Relaxed structures: CsTlO2

Films of CsTlO2 with (11-20) faces were cut to different thicknesses. Each has the bulk's composition, and bare surfaces. The in-plane lattice was held at the bulk's, and all atoms relaxed.

CsTlO2 (R-3m), relaxed in HSE06 (VASP):
{"group": "R-3m", "cell": {"a": 3.534, "c": 20.124}, "sites": [["Cs", "3a", 0, 0, 0], ["O", "6c", 0, 0, 0.2231], ["Tl", "3b", 0, 0, 0.5]]}

CsTlO2 (R-3m), relaxed in PBEsol (VASP):
{"group": "R-3m", "cell": {"a": 3.54, "c": 19.9}, "sites": [["Cs", "3a", 0, 0, 0], ["O", "6c", 0, 0, 0.2246], ["Tl", "3b", 0, 0, 0.5]]}

CsTlO2 (R-3m), relaxed in WC (SIESTA):
{"group": "R-3m", "cell": {"a": 3.56, "c": 19.839}, "sites": [["Cs", "3a", 0, 0, 0], ["O", "6c", 0, 0, 0.2255], ["Tl", "3b", 0, 0, 0.5]]}

The (11-20) surface of CsTlO2 (R-3m), 3.5 Å film, relaxed in HSE06 (VASP):
8
Lattice="7.011 0.025 0 -1.8026 5.8502 0 0 0 14.77" pbc="T T F"
Cs -0.901 2.925 6.044
O 1.806 1.116 6.669
O 3.403 4.759 6.669
Tl 3.505 0.012 6.935
Tl 2.604 2.938 7.835
O 4.304 1.834 8.101
O 0.904 4.041 8.101
Cs 0 0 8.726

The (11-20) surface of CsTlO2 (R-3m), 3.5 Å film, relaxed in PBEsol (VASP):
8
Lattice="6.9411 0 0 -1.8055 5.8597 0 0 0 14.77" pbc="T T F"
Cs -0.903 2.93 6.059
O 1.746 1.126 6.662
O 3.389 4.733 6.662
Tl 3.471 0 6.989
Tl 2.568 2.93 7.781
O 4.292 1.803 8.108
O 0.844 4.056 8.108
Cs 0 0 8.711

The (11-20) surface of CsTlO2 (R-3m), 3.5 Å film, relaxed in r2SCAN (VASP):
8
Lattice="7.0213 0.0135 0 -1.8149 5.8904 0 0 0 14.77" pbc="T T F"
Cs -0.907 2.945 6.04
O 1.793 1.124 6.664
O 3.414 4.78 6.664
Tl 3.511 0.007 6.939
Tl 2.603 2.952 7.831
O 4.321 1.835 8.106
O 0.885 4.069 8.106
Cs 0 0 8.73

The (11-20) surface of CsTlO2 (R-3m), 3.5 Å film, relaxed in WC (SIESTA):
8
Lattice="6.925 -0.0172 0 -1.8158 5.8932 0 0 0 14.77" pbc="T T F"
Cs -0.908 2.947 6.051
O 1.704 1.143 6.647
O 3.405 4.733 6.647
Tl 3.462 -0.009 7.056
Tl 2.555 2.938 7.714
O 4.313 1.787 8.123
O 0.796 4.089 8.123
Cs 0 0 8.719

The (11-20) surface of CsTlO2 (R-3m), 5.3 Å film, relaxed in HSE06 (VASP):
12
Lattice="7.011 0.025 0 -1.8026 5.8502 0 0 0 16.5401" pbc="T T F"
Cs -0.901 2.925 6.009
O 1.963 1.266 6.51
O 3.245 4.609 6.51
Tl 3.505 0.012 6.656
Cs 0 0 8.27
O 4.358 1.719 8.27
Tl 2.604 2.938 8.27
O 0.851 4.156 8.27
Tl 3.505 0.012 9.884
O 1.963 1.266 10.03
O 3.245 4.609 10.03
Cs -0.901 2.925 10.531

The (11-20) surface of CsTlO2 (R-3m), 5.3 Å film, relaxed in PBEsol (VASP):
12
Lattice="6.9411 0 0 -1.8055 5.8597 0 0 0 16.5401" pbc="T T F"
Cs -0.903 2.93 6.072
O 1.951 1.325 6.536
O 3.185 4.535 6.536
Tl 3.471 0 6.704
Cs 0 0 8.27
O 4.394 1.646 8.27
Tl 2.568 2.93 8.27
O 0.742 4.214 8.27
Tl 3.471 0 9.836
O 1.951 1.325 10.004
O 3.185 4.535 10.004
Cs -0.903 2.93 10.468

The (11-20) surface of CsTlO2 (R-3m), 5.3 Å film, relaxed in r2SCAN (VASP):
12
Lattice="7.0213 0.0135 0 -1.8149 5.8904 0 0 0 16.5401" pbc="T T F"
Cs -0.907 2.945 6.026
O 1.974 1.306 6.518
O 3.232 4.598 6.518
Tl 3.511 0.007 6.674
Cs 0 0 8.27
O 4.4 1.691 8.27
Tl 2.603 2.952 8.27
O 0.806 4.213 8.27
Tl 3.511 0.007 9.866
O 1.974 1.306 10.022
O 3.232 4.598 10.022
Cs -0.907 2.945 10.514

The (11-20) surface of CsTlO2 (R-3m), 5.3 Å film, relaxed in WC (SIESTA):
12
Lattice="6.925 -0.0172 0 -1.8158 5.8932 0 0 0 16.5401" pbc="T T F"
Cs -0.908 2.947 6.091
O 1.934 1.364 6.529
O 3.175 4.512 6.529
Tl 3.462 -0.009 6.712
Cs 0 0 8.27
O 4.428 1.611 8.27
Tl 2.555 2.938 8.27
O 0.681 4.265 8.27
Tl 3.462 -0.009 9.828
O 1.934 1.364 10.011
O 3.175 4.512 10.011
Cs -0.908 2.947 10.449

The (11-20) surface of CsTlO2 (R-3m), 7.1 Å film, relaxed in HSE06 (VASP):
16
Lattice="7.011 0.025 0 -1.8026 5.8502 0 0 0 18.3101" pbc="T T F"
Cs -0.901 2.925 5.57
O 1.864 1.171 6.2
O 3.345 4.704 6.2
Tl 3.505 0.012 6.505
Tl 2.604 2.938 7.498
O 4.328 1.843 7.729
O 0.88 4.032 7.729
Cs 0 0 8.166
Cs -0.901 2.925 10.144
O 1.781 1.107 10.581
O 3.427 4.768 10.581
Tl 3.505 0.012 10.812
Tl 2.604 2.938 11.805
O 4.246 1.779 12.11
O 0.962 4.096 12.11
Cs 0 0 12.74

The (11-20) surface of CsTlO2 (R-3m), 7.1 Å film, relaxed in PBEsol (VASP):
16
Lattice="6.9411 0 0 -1.8055 5.8597 0 0 0 18.3101" pbc="T T F"
Cs -0.903 2.93 5.748
O 1.841 1.221 6.318
O 3.294 4.638 6.318
Tl 3.471 0 6.685
Tl 2.568 2.93 7.67
O 4.308 1.771 7.923
O 0.827 4.088 7.923
Cs 0 0 8.205
Cs -0.903 2.93 10.105
O 1.73 1.158 10.388
O 3.405 4.701 10.388
Tl 3.471 0 10.64
Tl 2.568 2.93 11.625
O 4.197 1.708 11.992
O 0.939 4.151 11.992
Cs 0 0 12.563

The (11-20) surface of CsTlO2 (R-3m), 7.1 Å film, relaxed in r2SCAN (VASP):
16
Lattice="7.0213 0.0135 0 -1.8149 5.8904 0 0 0 18.3101" pbc="T T F"
Cs -0.907 2.945 5.701
O 1.882 1.219 6.299
O 3.324 4.685 6.299
Tl 3.511 0.007 6.629
Tl 2.603 2.952 7.684
O 4.335 1.805 7.903
O 0.871 4.099 7.903
Cs 0 0 8.189
Cs -0.907 2.945 10.121
O 1.778 1.154 10.407
O 3.428 4.75 10.407
Tl 3.511 0.007 10.626
Tl 2.603 2.952 11.681
O 4.232 1.74 12.011
O 0.974 4.164 12.011
Cs 0 0 12.609

The (11-20) surface of CsTlO2 (R-3m), 7.1 Å film, relaxed in WC (SIESTA):
16
Lattice="6.925 -0.0172 0 -1.8158 5.8932 0 0 0 18.3101" pbc="T T F"
Cs -0.908 2.947 5.909
O 1.861 1.308 6.399
O 3.248 4.568 6.399
Tl 3.462 -0.009 6.797
Tl 2.555 2.938 7.891
O 4.312 1.66 8.135
O 0.797 4.216 8.135
Cs 0 0 8.182
Cs -0.908 2.947 10.128
O 1.705 1.27 10.175
O 3.404 4.606 10.175
Tl 3.462 -0.009 10.419
Tl 2.555 2.938 11.513
O 4.156 1.621 11.911
O 0.953 4.255 11.911
Cs 0 0 12.401
